Relaxed point defects in TeLa2H2F2 (R-3m)

Each is one defect in a periodic cell, named by the atoms that it adds and removes. Nearby atoms may have rearranged, and its site needn't be the most stable one. Unless it was free, the lattice is the bulk crystal's, which may come from another functional.

La in place of one F atom (F13H14La15Te7, charge +3, atomic moments summing to 0.6 μB), relaxed in r2SCAN:
49
Lattice="-2.105 -6.0765 8.0548 -6.3149 -1.2153 -8.0548 4.2099 -4.8612 -8.0548" pbc="T T T"
H -2.096 -6.055 -12.743
H -4.254 -4.899 -11.366
H -0.018 -4.82 -11.352
H -2.05 -8.497 -11.347
La -2.099 -6.062 -10.376
Te -4.203 -12.146 -8.036
Te -2.129 -8.384 -7.954
Te -4.129 -4.874 -7.984
Te -0.054 -4.905 -7.986
La -4.603 -7.467 -5.979
La 0.367 -7.48 -5.954
La -2.086 -3.265 -5.932
La -2.156 -10.888 -5.741
La 2.102 -3.715 -5.744
La -6.236 -3.613 -5.729
F -4.283 -9.761 -5.542
F 0.005 -9.763 -5.541
F 2.195 -6.094 -5.493
F -6.386 -6.034 -5.522
F -4.219 -2.365 -5.471
F 0.063 -2.425 -5.483
H -2.129 -8.499 -4.747
H -4.083 -4.97 -4.682
H -0.11 -5.016 -4.701
La -2.111 -6.197 -4.55
H -4.014 -7.214 -3.586
H -0.196 -7.184 -3.56
H -2.123 -3.925 -3.572
F -4.285 -9.7 -2.524
F 0.017 -9.671 -2.529
F -6.278 -6.078 -2.506
F 2.115 -6.133 -2.502
F -4.149 -2.377 -2.486
F -0.04 -2.431 -2.516
La -2.166 -8.641 -2.251
La -6.381 -8.512 -2.27
La 2.159 -8.543 -2.257
La -2.086 -1.121 -2.257
F -2.109 -6.035 -2.25
La 0.15 -4.814 -2.209
La -4.298 -4.725 -2.188
Te -0.13 -7.387 -0.057
Te -4.248 -7.161 -0.056
Te -1.949 -3.672 -0.036
La -2.128 -6.091 2.344
H -0.041 -7.26 3.34
H -4.172 -7.248 3.365
H -2.095 -3.67 3.355
H -2.094 -6.063 4.759

La in place of one F atom (F13H14La15Te7, charge +1, atomic moments summing to 1.8 μB), relaxed in r2SCAN:
49
Lattice="-2.105 -6.0765 8.0548 -6.3149 -1.2153 -8.0548 4.2099 -4.8612 -8.0548" pbc="T T T"
H -2.104 -6.073 -12.763
H -2.081 -8.503 -11.393
H -4.216 -4.884 -11.391
H -0.016 -4.843 -11.391
La -2.1 -6.072 -10.378
Te -2.142 -8.464 -8.048
Te -0.021 -4.918 -8.049
Te -4.147 -4.849 -8.042
La -4.441 -7.419 -5.956
La 0.218 -7.44 -5.96
La -2.095 -3.38 -5.956
La -2.15 -10.914 -5.75
La 2.095 -3.702 -5.752
La -6.273 -3.632 -5.748
F -0.003 -9.781 -5.571
F -6.36 -6.054 -5.571
F 0.048 -2.412 -5.558
F -4.249 -9.769 -5.534
F 2.156 -6.088 -5.528
F -4.233 -2.383 -5.522
H -2.104 -8.422 -4.727
H -4.128 -4.902 -4.728
H -0.073 -4.92 -4.734
La -2.104 -6.082 -4.255
H -4.057 -7.211 -3.45
H -0.139 -7.193 -3.443
H -2.12 -3.818 -3.449
F 0.019 -9.708 -2.557
F -6.312 -6.095 -2.558
F -4.256 -9.712 -2.518
F 2.127 -6.116 -2.51
F -4.178 -2.392 -2.511
F -0.016 -2.42 -2.549
La -6.355 -8.511 -2.311
La 2.133 -8.532 -2.303
La -2.09 -1.174 -2.299
La -2.134 -8.636 -2.191
La -4.304 -4.766 -2.196
La 0.133 -4.821 -2.196
F -2.104 -6.074 -1.91
Te -0.047 -7.411 -0.028
Te -4.301 -7.199 -0.032
Te -1.974 -3.622 -0.031
La -2.107 -6.081 2.296
H -4.188 -7.285 3.338
H -0.018 -7.27 3.333
H -2.108 -3.667 3.336
H -2.106 -6.079 4.701
Te -2.108 -6.077 8.047

La in place of one F atom (F13H14La15Te7, charge -1, atomic moments summing to 0.7 μB), loosely relaxed in r2SCAN:
49
Lattice="-2.105 -6.0765 8.0548 -6.3149 -1.2153 -8.0548 4.2099 -4.8612 -8.0548" pbc="T T T"
H -2.089 -6.049 -12.763
H -2.097 -8.481 -11.408
H -4.198 -4.866 -11.426
H -0.006 -4.864 -11.401
La -2.093 -6.078 -10.365
Te -2.118 -8.45 -8.058
Te -0.012 -4.929 -8.06
Te -4.168 -4.829 -8.083
La -4.361 -7.36 -5.975
La -2.1 -3.444 -5.953
La 0.188 -7.397 -5.932
La -2.126 -10.913 -5.752
La 2.11 -3.661 -5.779
La -6.294 -3.645 -5.767
F -4.222 -9.759 -5.572
F 0.013 -9.776 -5.575
F -6.367 -6.053 -5.601
F 0.049 -2.427 -5.555
F 2.164 -6.044 -5.516
F -4.248 -2.4 -5.53
H -0.108 -4.956 -4.78
H -2.121 -8.474 -4.707
H -4.162 -4.93 -4.741
La -2.166 -6.147 -4.222
H -4.132 -7.225 -3.404
H -0.141 -7.225 -3.394
H -2.11 -3.831 -3.438
F -6.342 -6.08 -2.563
F -0.007 -2.401 -2.572
F -4.239 -9.732 -2.505
F 0.041 -9.722 -2.542
F 2.12 -6.093 -2.512
F -4.18 -2.396 -2.517
La -6.312 -8.497 -2.324
La 2.127 -8.495 -2.274
La -2.09 -1.191 -2.293
La -2.116 -8.622 -2.166
La -4.295 -4.788 -2.196
La 0.074 -4.818 -2.246
F -2.08 -6.067 -1.837
Te -0.029 -7.403 -0.013
Te -8.413 -7.288 -0.009
Te -4.32 -7.203 -0.032
Te -1.97 -3.6 -0.034
La -2.104 -6.091 2.279
H -0.019 -7.286 3.343
H -4.195 -7.286 3.367
H -2.086 -3.648 3.369
H -2.106 -6.074 4.685

La in place of one H atom (F14H13La15Te7, charge +2, atomic moments summing to 1.4 μB), loosely relaxed in r2SCAN:
49
Lattice="-2.105 -6.0765 8.0548 -6.3149 -1.2153 -8.0548 4.2099 -4.8612 -8.0548" pbc="T T T"
La -2.355 -6.258 -12.21
H -0.185 -4.996 -11.486
F -3.994 -7.191 -10.574
F -2.102 -3.673 -10.379
La -1.921 -6.038 -9.319
Te -4.198 -12.115 -8.057
Te -2.147 -8.727 -8.016
Te -4.329 -4.807 -8.044
Te 0.293 -4.688 -8.008
La -6.432 -3.903 -6.07
La 1.983 -3.353 -5.961
La -1.859 -10.88 -5.844
La 0.04 -7.224 -5.78
F -2.092 -6.079 -5.784
La -2.189 -3.629 -5.75
La -4.163 -7.361 -5.748
F 0.093 -9.638 -5.551
F -6.275 -6.2 -5.559
F 2.116 -6.015 -5.467
F -0.121 -2.351 -5.5
F -4.481 -2.328 -5.381
F -4.131 -9.995 -5.315
H -2.065 -8.473 -4.758
H -4.134 -4.931 -4.797
H -0.108 -4.825 -4.799
H -6.34 -3.717 -3.673
H 2.073 -3.648 -3.612
H -4.207 -7.37 -3.371
H 0.154 -7.212 -3.399
H -2.14 -3.581 -3.391
F -2.083 -6.072 -2.676
F -0.043 -9.716 -2.642
F -6.302 -6.068 -2.574
F 0.04 -2.418 -2.539
La -2.124 -8.479 -2.35
La 2.103 -8.511 -2.398
La -4.207 -4.861 -2.399
La 0.041 -4.841 -2.422
F -4.235 -2.438 -2.382
La -6.284 -8.48 -2.338
La -2.062 -1.226 -2.349
Te 0.049 -7.18 -0.116
Te -2.199 -3.701 -0.117
Te -4.172 -7.313 -0.038
La -2.097 -6.054 2.255
H -2.052 -3.655 3.234
H -4.286 -7.262 3.293
H 0.045 -7.309 3.279
H -2.116 -6.061 4.667

La in place of one H atom (F14H13La15Te7, charge +4), loosely relaxed in r2SCAN:
49
Lattice="-2.105 -6.0765 8.0548 -6.3149 -1.2153 -8.0548 4.2099 -4.8612 -8.0548" pbc="T T T"
Te -2.11 -6.068 -15.953
La -2.136 -6.09 -12.674
H -2.056 -8.241 -11.721
H -4.001 -5.012 -11.725
H -0.282 -5.003 -11.693
F -4.088 -7.254 -10.516
F -0.058 -7.227 -10.487
F -2.129 -3.735 -10.486
La -2.079 -6.074 -9.64
Te -2.086 -8.602 -8.036
Te -4.287 -4.837 -8.037
Te 0.079 -4.8 -8.034
La -6.363 -4.103 -5.96
La 1.746 -3.356 -5.964
La -1.695 -10.764 -5.934
La -4.119 -7.424 -5.752
La 0.066 -7.163 -5.763
La -2.26 -3.659 -5.756
F -2.099 -6.081 -5.59
F 0.183 -9.546 -5.494
F -6.247 -6.331 -5.491
F -0.25 -2.356 -5.493
F -4.195 -9.932 -5.415
F 2.265 -5.975 -5.421
F -4.407 -2.339 -5.423
H -2.061 -8.529 -4.79
H -4.242 -4.889 -4.801
H 0.003 -4.798 -4.811
H -4.223 -7.371 -3.359
H 0.091 -7.262 -3.374
H -2.158 -3.59 -3.367
F -0.085 -9.782 -2.583
F -2.093 -6.071 -2.624
F -6.323 -5.971 -2.576
F 0.104 -2.466 -2.57
La 0.014 -4.886 -2.37
La -4.178 -4.841 -2.361
La -2.128 -8.479 -2.349
La 2.025 -8.527 -2.317
La -6.287 -8.416 -2.305
La -2.034 -1.274 -2.307
Te -4.149 -7.307 -0.055
Te 0.004 -7.215 -0.067
Te -2.152 -3.69 -0.065
La -2.103 -6.074 2.32
H -0.077 -7.402 3.327
H -4.268 -7.159 3.328
H -1.954 -3.665 3.322
H -2.106 -6.075 4.778

La in place of one H atom (F14H13La15Te7, charge +3, atomic moments summing to 0.7 μB), loosely relaxed in r2SCAN:
49
Lattice="-2.105 -6.0765 8.0548 -6.3149 -1.2153 -8.0548 4.2099 -4.8612 -8.0548" pbc="T T T"
La -2.11 -6.074 -11.842
F -3.891 -7.059 -10.426
F -0.34 -7.129 -10.445
F -2.071 -4.039 -10.427
La -2.095 -6.064 -8.805
Te -2.146 -8.896 -8.029
Te 0.395 -4.708 -8.044
Te -4.546 -4.634 -8.034
F -2.103 -6.068 -6.257
La -1.86 -11.055 -5.974
La -6.544 -3.801 -5.969
La 2.106 -3.384 -5.978
La -4.203 -7.353 -5.72
La 0.051 -7.266 -5.726
La -2.155 -3.619 -5.722
F 0.052 -9.705 -5.573
F -6.319 -6.133 -5.565
F -0.038 -2.414 -5.569
F -4.063 -9.964 -5.237
F 2.254 -5.838 -5.234
F -4.53 -2.406 -5.238
H -2.015 -8.217 -4.766
H -4.004 -5.06 -4.768
H -0.285 -4.942 -4.777
H -2.028 -10.961 -3.613
H -6.374 -3.689 -3.613
H 2.089 -3.572 -3.618
H -4.21 -7.558 -3.378
H 0.228 -7.163 -3.372
H -2.313 -3.517 -3.383
F 0.007 -9.667 -2.661
F -6.265 -6.098 -2.659
F -2.102 -6.074 -2.674
F -0.038 -2.453 -2.647
La -6.334 -8.511 -2.401
La -2.112 -8.525 -2.394
La 2.129 -8.522 -2.402
La 0.028 -4.858 -2.404
La -4.222 -4.827 -2.401
La -2.091 -1.187 -2.417
Te -4.142 -7.402 -0.119
Te 0.068 -7.174 -0.119
Te -2.239 -3.65 -0.118
La -2.101 -6.089 2.205
H -4.247 -7.353 3.198
H 0.069 -7.301 3.199
H -2.133 -3.582 3.206
H -2.102 -6.084 4.61
Te -2.094 -6.065 7.991

La in place of one H atom (F14H13La15Te7, charge +1, atomic moments summing to 1.8 μB), loosely relaxed in r2SCAN:
49
Lattice="-2.105 -6.0765 8.0548 -6.3149 -1.2153 -8.0548 4.2099 -4.8612 -8.0548" pbc="T T T"
La -2.106 -6.078 -11.609
La -2.081 -6.038 -8.849
Te -2.122 -8.892 -8.039
Te -4.581 -4.67 -8.038
Te 0.409 -4.68 -8.036
F -2.103 -6.065 -6.293
La -1.963 -11.099 -5.944
La -6.536 -3.687 -5.936
La 2.189 -3.433 -5.925
La -4.213 -7.316 -5.765
La 0.016 -7.285 -5.752
La -2.124 -3.635 -5.762
F 0.006 -9.731 -5.551
F -6.323 -6.079 -5.536
F 0.001 -2.43 -5.545
F -4.047 -9.801 -5.334
F 2.107 -5.895 -5.314
F -4.355 -2.523 -5.343
H -2.043 -8.161 -4.76
H -3.943 -5.075 -4.76
H -0.321 -4.983 -4.77
H -2.049 -10.933 -3.565
H -6.329 -3.689 -3.571
H 2.085 -3.605 -3.559
H -4.221 -7.374 -3.395
H 0.066 -7.257 -3.395
H -2.155 -3.603 -3.399
F 0.014 -9.7 -2.635
F -6.303 -6.089 -2.623
F -2.111 -6.077 -2.602
F -0.013 -2.441 -2.623
F -4.189 -9.782 -2.467
F 2.152 -6.041 -2.478
F -4.249 -2.411 -2.498
La -6.309 -8.514 -2.403
La -2.096 -8.515 -2.407
La 2.11 -8.495 -2.405
La 0.004 -4.867 -2.416
La -4.224 -4.848 -2.407
La -2.097 -1.211 -2.411
Te -4.146 -7.385 -0.089
Te 0.041 -7.194 -0.086
Te -2.227 -3.658 -0.087
La -2.1 -6.083 2.227
H -4.228 -7.347 3.212
H 0.061 -7.283 3.227
H -2.146 -3.594 3.217
H -2.104 -6.083 4.601
Te -2.092 -6.075 7.957

La in place of one Te atom (F14H14La15Te6, charge +1, atomic moments summing to 1.9 μB), loosely relaxed in r2SCAN:
49
Lattice="-2.105 -6.0765 8.0548 -6.3149 -1.2153 -8.0548 4.2099 -4.8612 -8.0548" pbc="T T T"
H -2.087 -6.086 -12.687
H -4.19 -4.89 -11.518
H -2.144 -8.627 -11.312
H 0.002 -4.933 -11.121
La -2.109 -6.111 -10.282
Te -4.311 -4.673 -8.122
Te -2.223 -8.713 -8.002
Te -0.002 -4.88 -8.036
La -4.242 -7.259 -5.838
La -0.037 -7.259 -5.775
La 2.144 -3.671 -5.845
F -4.336 -2.273 -5.844
F -2.177 -6.064 -5.65
La -2.125 -3.622 -5.74
La -6.416 -3.668 -5.649
F 0.059 -9.677 -5.496
F -6.306 -6.076 -5.52
F 2.049 -6.057 -5.496
F -0.01 -2.443 -5.536
La -2.031 -10.776 -5.361
F -4.24 -9.655 -5.381
H -0.1 -4.888 -4.732
H -4.228 -4.722 -4.708
H -2.06 -8.444 -4.626
H -2.196 -1.25 -4.646
H -4.32 -7.264 -3.451
H -0.011 -7.276 -3.363
H -2.16 -3.665 -3.347
La -6.251 -8.678 -2.721
F -4.143 -9.773 -2.551
F -0.043 -9.745 -2.582
F -2.148 -6.097 -2.55
F -0.015 -2.476 -2.625
F 2.094 -6.035 -2.502
F -4.259 -2.476 -2.481
La 2 -8.472 -2.418
La -4.241 -4.875 -2.293
La -0.053 -4.868 -2.341
La -2.081 -1.237 -2.255
La -2.086 -8.499 -2.234
F -6.441 -6.235 -2.226
La -7.237 -7.301 -0.005
Te -4.079 -7.275 0.008
Te 0.018 -7.301 -0.043
Te -2.123 -3.62 -0.006
La -2.076 -6.081 2.251
H -0.046 -7.268 3.04
H -2.091 -3.628 3.273
H -2.099 -6.097 4.653

La in place of one Te atom (F14H14La15Te6, charge +3), loosely relaxed in r2SCAN:
49
Lattice="-2.105 -6.0765 8.0548 -6.3149 -1.2153 -8.0548 4.2099 -4.8612 -8.0548" pbc="T T T"
H -2.134 -8.572 -11.421
H -4.162 -4.895 -11.44
H -0.158 -4.92 -11.096
La -2.115 -6.067 -10.208
Te -0.068 -4.874 -7.991
Te -4.252 -4.691 -8.035
Te -2.087 -8.547 -7.911
H 3.344 -5.386 -7.271
La -4.153 -7.239 -5.765
La -6.409 -3.741 -5.785
La 1.956 -3.719 -5.792
F -4.101 -10.559 -5.689
La 0.036 -7.171 -5.739
F -4.787 -1.967 -5.716
La -2.124 -3.623 -5.646
F -6.24 -6.153 -5.469
F -2.118 -6.049 -5.464
F -0.011 -2.377 -5.473
F 0.303 -9.565 -5.349
La -1.682 -10.707 -5.239
F 2.173 -6.024 -5.175
H -6.055 -8.678 -4.88
H -0.051 -4.823 -4.702
H -4.218 -4.648 -4.729
H -2.188 -8.471 -4.564
H -2.173 -1.325 -4.513
H -4.321 -7.205 -3.375
H 0.02 -7.243 -3.359
H -2.136 -3.7 -3.277
F -0.103 -9.774 -2.643
La -6.334 -8.574 -2.574
La 2.012 -8.498 -2.607
F -4.224 -9.701 -2.482
F -0.003 -2.462 -2.531
F -2.121 -6.113 -2.391
F 2.121 -6.06 -2.363
F -4.248 -2.433 -2.426
La -4.214 -4.83 -2.282
La -2.15 -8.494 -2.157
La -0.013 -4.881 -2.247
F -6.427 -6.122 -2.112
La -2.035 -1.225 -2.122
Te 0.172 -7.477 -0.006
Te -2.127 -3.664 0.02
Te -4.266 -7.267 0.128
La -7.433 -6.694 0.193
La -1.975 -6.094 2.205
H -1.938 -3.613 3.186
H -1.988 -6.045 4.594

La in place of one Te atom (F14H14La15Te6, charge -1, atomic moments summing to 0.9 μB), loosely relaxed in r2SCAN:
49
Lattice="-2.105 -6.0765 8.0548 -6.3149 -1.2153 -8.0548 4.2099 -4.8612 -8.0548" pbc="T T T"
H -2.112 -6.056 -12.694
H -2.116 -8.529 -11.323
H -4.175 -4.985 -11.083
La -2.154 -6.076 -10.278
Te -0.185 -4.893 -8.068
Te -2.112 -8.557 -8.036
Te -4.258 -4.832 -8.009
La 2.992 -4.838 -8.042
La -2.208 -10.946 -5.797
La 0.014 -7.283 -5.77
F 2.184 -5.964 -5.768
La -2.094 -3.617 -5.8
La -4.192 -7.24 -5.715
F 0.04 -9.681 -5.63
F -6.332 -6.094 -5.595
La -6.238 -3.633 -5.645
F -0.028 -2.4 -5.609
F -2.089 -6.035 -5.522
F -4.172 -2.416 -5.456
F -4.14 -9.573 -5.269
La 2.161 -3.478 -5.34
H -1.983 -8.427 -4.694
H -4.232 -4.885 -4.686
H 0.075 -4.89 -4.618
H -2.071 -10.894 -3.408
H 0.019 -7.375 -3.359
H -4.056 -7.237 -3.359
H -2.197 -3.73 -3.414
F 0.022 -2.575 -2.813
La -2.129 -1.348 -2.686
F -6.251 -6.11 -2.616
F -4.244 -9.71 -2.487
F 2.098 -6.131 -2.459
F -4.279 -2.466 -2.512
La 2.189 -8.556 -2.413
F -2.039 -6.093 -2.386
F 0.058 -9.832 -2.279
La -2.133 -8.542 -2.327
La -4.175 -4.873 -2.286
La -6.493 -8.494 -2.238
La 0.049 -4.927 -2.247
Te -4.263 -7.27 -0.05
Te -1.984 -3.433 -0.075
Te 0.104 -7.495 0.053
La -2.119 -6.067 2.186
H -4.168 -7.232 3.043
H -2.094 -3.563 3.246
H -0.051 -7.225 3.427
H -2.149 -6.078 4.599

La in place of one Te atom (F14H14La15Te6, charge -3), loosely relaxed in r2SCAN:
49
Lattice="-2.105 -6.0765 8.0548 -6.3149 -1.2153 -8.0548 4.2099 -4.8612 -8.0548" pbc="T T T"
H -2.063 -6.13 -12.636
H -2.082 -8.477 -11.361
H -0.066 -4.896 -11.359
H -4.188 -4.898 -11.122
La -2.119 -6.063 -10.211
Te -2.264 -8.735 -8.054
Te 0.122 -4.898 -8.041
Te -4.234 -4.83 -8.001
La -0.027 -7.364 -5.787
La -2.007 -3.656 -5.779
La -2.191 -11.091 -5.719
F -0.036 -9.755 -5.732
La -4.247 -7.28 -5.7
F -2.108 -6.091 -5.707
La -6.301 -3.529 -5.693
F -6.329 -6.068 -5.646
F 0.037 -2.444 -5.636
La 2.309 -3.716 -5.435
F -4.129 -2.533 -5.358
F 2.018 -6.222 -5.16
F -4.069 -9.599 -5.079
H -1.945 -8.36 -4.678
H -4.193 -4.985 -4.652
H -0.134 -4.858 -4.658
H 0.012 -7.231 -3.409
H -2.193 -3.671 -3.416
H -4.098 -7.287 -3.339
F -6.252 -6.073 -2.701
F -0.023 -2.491 -2.715
F -0.064 -9.679 -2.631
La 2.131 -8.52 -2.64
La -2.114 -1.2 -2.614
F -2.084 -6.055 -2.435
F 2.123 -6.066 -2.419
F -4.256 -2.461 -2.391
F -4.229 -9.729 -2.342
La -2.178 -8.507 -2.339
La -6.481 -8.442 -2.251
La -4.203 -4.855 -2.301
La 0.051 -4.88 -2.311
Te -1.997 -3.443 -0.077
La 1.234 -10.401 0.012
Te 0.049 -7.353 -0.037
Te -4.263 -7.293 -0.046
La -2.103 -6.102 2.165
H -4.137 -7.292 3.113
H -2.201 -3.813 3.098
H -0.016 -7.203 3.372
H -2.17 -6.06 4.552

La in place of one Te atom (F14H14La15Te6, charge +2, atomic moments summing to 0.4 μB), loosely relaxed in r2SCAN:
49
Lattice="-2.105 -6.0765 8.0548 -6.3149 -1.2153 -8.0548 4.2099 -4.8612 -8.0548" pbc="T T T"
H -2.114 -8.531 -11.461
H -4.157 -4.919 -11.402
H -0.172 -4.926 -11.116
La -2.1 -6.085 -10.232
Te -0.061 -4.872 -7.979
Te -4.206 -4.812 -8.023
La -3.335 -11.373 -7.901
Te -2.006 -8.478 -7.911
H 3.251 -5.312 -7.312
La -6.376 -3.732 -5.851
La -4.146 -7.289 -5.746
La 0.056 -7.168 -5.725
La 1.946 -3.704 -5.734
F -4.829 -1.945 -5.747
F -4.12 -10.533 -5.564
La -2.132 -3.64 -5.646
F -6.209 -6.147 -5.522
F -0.039 -2.382 -5.496
F -2.115 -6.066 -5.417
La -1.673 -10.73 -5.258
F 0.321 -9.567 -5.325
F 2.199 -6.028 -5.185
H -6.14 -8.62 -4.867
H -0.036 -4.824 -4.697
H -4.217 -4.638 -4.727
H -2.185 -8.497 -4.557
H -2.185 -1.35 -4.491
H 0.004 -7.219 -3.366
H -4.287 -7.227 -3.35
H -2.128 -3.764 -3.297
F -0.139 -9.755 -2.684
La 1.991 -8.495 -2.678
F -0.009 -2.488 -2.551
La -6.332 -8.595 -2.461
F -4.212 -9.719 -2.428
F 2.126 -6.076 -2.37
F -4.207 -2.436 -2.432
F -2.119 -6.122 -2.344
La -0.001 -4.899 -2.259
La -4.217 -4.832 -2.298
La -2.168 -8.497 -2.155
F -6.438 -6.089 -2.172
La -1.985 -1.18 -2.094
Te 0.211 -7.521 -0.006
Te -2.121 -3.672 0.005
Te -4.317 -7.263 0.132
La -1.949 -6.098 2.218
H -1.891 -3.642 3.119
H -2.032 -6.064 4.619

La in place of one Te atom (F14H14La15Te6, charge +4, atomic moments summing to 0.5 μB), relaxed in r2SCAN:
49
Lattice="-2.105 -6.0765 8.0548 -6.3149 -1.2153 -8.0548 4.2099 -4.8612 -8.0548" pbc="T T T"
H -4.183 -4.864 -11.45
H -0.06 -4.959 -11.062
La -2.105 -6.075 -10.214
Te -4.237 -4.687 -8.05
Te -0.091 -4.867 -7.993
Te -2.101 -8.558 -7.928
H 3.298 -5.407 -7.461
La -4.15 -7.22 -5.773
La -6.403 -3.77 -5.816
La 1.929 -3.708 -5.795
F -4.1 -10.611 -5.727
La 0.042 -7.159 -5.733
F -4.823 -1.949 -5.744
La -2.122 -3.632 -5.642
F -2.112 -6.051 -5.46
F -6.255 -6.16 -5.436
F -0.016 -2.366 -5.424
F 0.269 -9.574 -5.34
La -1.696 -10.709 -5.2
F 2.216 -6.012 -5.229
H -6.001 -8.698 -4.892
H -0.042 -4.816 -4.7
H -4.218 -4.654 -4.724
H -2.183 -8.484 -4.558
H -2.202 -1.336 -4.504
H -4.341 -7.19 -3.356
H 0.018 -7.249 -3.353
H -6.354 -3.733 -3.36
H -2.108 -3.654 -3.235
F -0.041 -9.774 -2.567
F -4.161 -9.725 -2.575
La -6.251 -8.623 -2.607
La 2.012 -8.411 -2.62
F -2.121 -6.096 -2.403
F 2.124 -6.029 -2.411
F -4.261 -2.462 -2.437
F 0.009 -2.377 -2.4
La -4.227 -4.863 -2.271
La -0.021 -4.84 -2.252
La -2.099 -8.47 -2.141
F -6.504 -6.173 -2.059
La -2.117 -1.265 -2.103
Te 0.182 -7.455 -0.001
Te -2.158 -3.687 0.028
Te -4.274 -7.278 0.125
La -7.434 -6.702 0.194
La -1.993 -6.09 2.231
H -1.974 -3.584 3.181
H -1.975 -6.041 4.613

La in place of one Te atom (F14H14La15Te6, charge -2, atomic moments summing to 0.5 μB), relaxed in r2SCAN:
49
Lattice="-2.105 -6.0765 8.0548 -6.3149 -1.2153 -8.0548 4.2099 -4.8612 -8.0548" pbc="T T T"
H -2.113 -6.055 -12.705
H 0.004 -4.845 -11.461
H -2.116 -8.493 -11.304
H -4.179 -5.056 -11.095
La -2.15 -6.088 -10.288
Te -0.201 -4.887 -8.06
La 2.97 -4.832 -8.053
Te -2.109 -8.561 -8.035
Te -4.259 -4.835 -7.996
La -2.197 -10.98 -5.827
La 0.018 -7.276 -5.767
F 2.158 -5.948 -5.75
La -2.088 -3.618 -5.779
F 0.039 -9.661 -5.686
La -4.2 -7.239 -5.705
F -6.328 -6.086 -5.62
La -6.251 -3.611 -5.629
F -0.032 -2.382 -5.586
F -2.093 -6.039 -5.523
F -4.159 -2.437 -5.414
F -4.122 -9.572 -5.275
La 2.167 -3.451 -5.315
H -1.966 -8.423 -4.698
H -4.228 -4.894 -4.68
H 0.044 -4.875 -4.618
H 0.028 -7.36 -3.364
H -4.038 -7.235 -3.365
H -2.183 -3.753 -3.398
F 0.037 -2.593 -2.812
La -2.1 -1.355 -2.714
F -6.236 -6.104 -2.637
F -4.264 -9.717 -2.497
F -4.258 -2.472 -2.487
La 2.195 -8.569 -2.432
F -2.039 -6.109 -2.383
F 2.095 -6.146 -2.391
F 0.037 -9.826 -2.31
La -2.143 -8.565 -2.348
La -4.171 -4.874 -2.297
La -6.526 -8.464 -2.176
La 0.052 -4.943 -2.244
Te -4.223 -7.28 -0.058
Te -1.986 -3.435 -0.08
Te 0.092 -7.488 0.052
La -2.118 -6.051 2.173
H -4.176 -7.184 3.032
H -2.103 -3.575 3.22
H -0.038 -7.194 3.435
H -2.15 -6.075 4.59
